Relaxed crystal structures

Ba3P14 (P-1), relaxed in r2SCAN+rVV10:
{"group": "P-1", "cell": {"a": 6.521, "b": 6.858, "c": 11.78, "alpha": 104.06, "beta": 101.42, "gamma": 83.99}, "sites": [["Ba", "1a", 0, 0, 0], ["Ba", "2i", 0.732, 0.7136, 0.4304], ["P", "2i", 0.7434, 0.2206, 0.4496], ["P", "2i", 0.9525, 0.0989, 0.3192], ["P", "2i", 0.9226, 0.3516, 0.2322], ["P", "2i", 0.7724, 0.8636, 0.1928], ["P", "2i", 0.4679, 0.2802, 0.3263], ["P", "2i", 0.5871, 0.362, 0.1719], ["P", "2i", 0.4906, 1.0505, 0.1582]]}

BaP4 (P42/nmc), relaxed in r2SCAN+rVV10:
{"group": "P4_2/nmc", "origin": 2, "cell": {"a": 7.806, "c": 9.881}, "sites": [["Ba", "4d", 0.25, 0.25, 0.0826], ["P", "8f", 0.0403, 0.9597, 0.25], ["P", "8g", 0.25, 0.5968, 0.3891]]}

Ba3P14 (P-3), relaxed in r2SCAN+rVV10:
{"group": "P-3", "cell": {"a": 7.409, "c": 9.757}, "sites": [["Ba", "1a", 0, 0, 0], ["Ba", "2d", "2/3", "1/3", 0.2465], ["P", "2d", "1/3", "2/3", 0.11], ["P", "6g", 0.2147, 0.3657, 0.2101], ["P", "6g", 0.2509, 0.4656, 0.4198]]}

Ba3P14 (P-1), relaxed in r2SCAN+rVV10:
{"group": "P-1", "cell": {"a": 7.075, "b": 7.955, "c": 9.614, "alpha": 90.92, "beta": 84.96, "gamma": 125.06}, "sites": [["Ba", "1a", 0, 0, 0], ["Ba", "2i", 0.2711, 0.6791, 0.2376], ["P", "2i", 0.525, 0.2663, 0.1177], ["P", "2i", 0.2394, 0.0891, 0.2804], ["P", "2i", 0.7625, 0.1896, 0.1651], ["P", "2i", 0.6982, 0.5787, 0.1866], ["P", "2i", 0.4404, 0.2039, 0.457], ["P", "2i", 0.7815, 0.2573, 0.3829], ["P", "2i", 0.7418, 0.5252, 0.3959]]}

Ba3P14 (C2), relaxed in r2SCAN+rVV10:
{"group": "C2", "cell": {"a": 9.984, "b": 9.836, "c": 11.045, "beta": 119.85}, "sites": [["Ba", "2a", 0, 0, 0], ["Ba", "4c", 0.7804, 0.472, 0.5342], ["P", "4c", 0.2476, 0.2565, 1.0217], ["P", "4c", 0.9135, 0.1897, 0.7184], ["P", "4c", 0.1552, 0.4306, 0.7256], ["P", "4c", 0.0521, 0.3594, 0.8486], ["P", "4c", 0.3116, 0.1237, 0.9038], ["P", "4c", 0.0905, 0.0799, 0.7027], ["P", "4c", 0.2534, 0.2421, 0.7081]]}

BaP3 (C2/m), relaxed in r2SCAN+rVV10:
{"group": "C2/m", "cell": {"a": 11.892, "b": 7.665, "c": 4.766, "beta": 115.05}, "sites": [["Ba", "4i", 0.173, 0.5, 0.532], ["P", "4i", 0.908, 0, 0.2962], ["P", "8j", 0.9161, 0.2332, 0.0417]]}

Ba3P14 (Pm), relaxed in r2SCAN+rVV10:
{"group": "Pm", "cell": {"a": 6.017, "b": 6.832, "c": 11.352, "beta": 75.72}, "sites": [["Ba", "1a", 0.675, 0, 0.478], ["Ba", "1b", 0.1601, 0.5, 0.1448], ["Ba", "1a", 1.0306, 0, 0.8363], ["P", "1a", 0.2752, 0, 0.0686], ["P", "1a", 0.622, 0, 0.0961], ["P", "2c", 0.6083, 0.2485, 0.2186], ["P", "1a", 1.0953, 0, 0.2546], ["P", "2c", 0.3048, 0.1791, 0.3539], ["P", "1b", 0.9558, 0.5, 0.8995], ["P", "1b", 0.5914, 0.5, 0.9009], ["P", "2c", 0.5778, 0.2485, 0.7845], ["P", "1b", 0.1133, 0.5, 0.7067], ["P", "2c", 0.845, 0.3342, 0.6332]]}

Ba3P14 (P1), relaxed in r2SCAN+rVV10:
{"group": "P1", "cell": {"a": 5.998, "b": 6.806, "c": 11.444, "alpha": 90.61, "beta": 75.7, "gamma": 90.67}, "sites": [["Ba", "1a", 0.675, 0.08, 0.478], ["Ba", "1a", 0.1641, 0.5559, 0.1412], ["Ba", "1a", 0.0342, 0.0522, 0.8401], ["P", "1a", 0.2736, 0.0528, 0.0717], ["P", "1a", 0.622, 0.0554, 0.099], ["P", "1a", 0.6127, 0.3113, 0.2165], ["P", "1a", 0.6041, 0.8123, 0.2241], ["P", "1a", 0.0936, 0.0637, 0.2563], ["P", "1a", 0.3074, 0.2486, 0.3519], ["P", "1a", 0.2999, 0.8888, 0.3568], ["P", "1a", 0.9627, 0.5456, 0.8932], ["P", "1a", 0.5963, 0.5292, 0.8975], ["P", "1a", 0.5972, 0.3057, 0.758], ["P", "1a", 0.5599, 0.8075, 0.812], ["P", "1a", 0.1129, 0.5866, 0.7024], ["P", "1a", 0.8506, 0.4416, 0.6168], ["P", "1a", 0.8222, 0.7653, 0.6508]]}
